Relaxed structures: Fm-3m TiC(100) on P42/mnm IrO2(110)

2 cells of TiC(100) on 1 of IrO2(110), with [011] along [001]; the film is strained by +3.3% and +3.3% in the plane and −1.3% along its normal. The learned potential PET-MAD placed the film on the substrate, for up to three pairs of terminations. DFT then relaxed up to 6 Å on each side of the interface, with the rest of the substrate held and the rest of the film rigid, and the same atoms of each slab alone.

The interface (12 C, 8 Ir, 16 O and 12 Ti atoms), relaxed in r2SCAN+rVV10:
48
Lattice="3.1588 0 0 0 6.3217 0 0 0 38.4" pbc="T T F"
O 3.158 0.018 7.352
Ir 1.58 0.017 8.5
O 1.579 1.975 8.465
O 1.58 4.38 8.46
Ir 0 3.179 8.586
O 3.158 0.012 9.751
O 3.158 3.142 10.503
O 1.579 1.211 11.697
Ir 1.579 3.159 11.701
O 1.58 5.105 11.689
Ir 0 6.32 11.696
O 0 3.161 12.921
O 0 0 13.663
O 1.579 1.928 14.83
Ir 0 3.137 14.838
O 1.579 4.357 14.874
Ir 1.579 6.308 14.909
O 3.158 0.039 16.154
O 3.158 2.96 16.753
O 1.579 4.931 17.741
Ir 1.579 2.973 17.913
Ir 3.158 6.055 18.21
O 1.579 1.027 18.425
O 3.158 3.018 19.218
C 3.158 5.512 20.335
Ti 1.578 0.683 20.421
C 3.158 2.299 20.435
Ti 1.578 3.987 20.52
C 1.578 0.811 22.527
Ti 3.157 2.369 22.538
C 1.578 3.979 22.521
Ti 3.157 5.559 22.551
C 3.157 5.557 24.646
Ti 1.578 0.81 24.659
C 3.157 2.403 24.651
Ti 1.578 3.965 24.662
C 1.579 0.815 26.793
Ti 3.156 2.399 26.786
C 1.579 3.976 26.793
Ti 3.156 5.559 26.786
Ti 1.578 0.818 28.908
C 3.156 2.395 28.919
Ti 1.578 3.979 28.908
C 3.156 5.556 28.919
Ti 3.157 2.397 30.963
Ti 3.157 5.558 30.963
C 1.578 0.815 31.054
C 1.578 3.976 31.054

The strained slab of Fm-3m TiC(100) alone (12 C and 12 Ti atoms), relaxed in r2SCAN+rVV10:
24
Lattice="3.1588 0 0 0 6.3217 0 0 0 24" pbc="T T F"
C 3.154 2.354 6.668
C 3.154 5.515 6.668
Ti 1.575 0.775 6.755
Ti 1.575 3.936 6.755
C 1.575 0.774 8.795
Ti 3.154 2.355 8.811
C 1.575 3.935 8.795
Ti 3.154 5.516 8.811
Ti 1.575 0.775 10.936
C 3.154 2.354 10.924
Ti 1.575 3.936 10.936
C 3.154 5.515 10.924
C 1.576 0.772 13.072
Ti 3.154 2.356 13.065
C 1.576 3.933 13.072
Ti 3.154 5.517 13.065
Ti 1.576 0.776 15.186
C 3.153 2.353 15.198
Ti 1.576 3.937 15.186
C 3.153 5.514 15.198
Ti 3.154 2.355 17.242
Ti 3.154 5.516 17.242
C 1.576 0.773 17.332
C 1.576 3.934 17.332
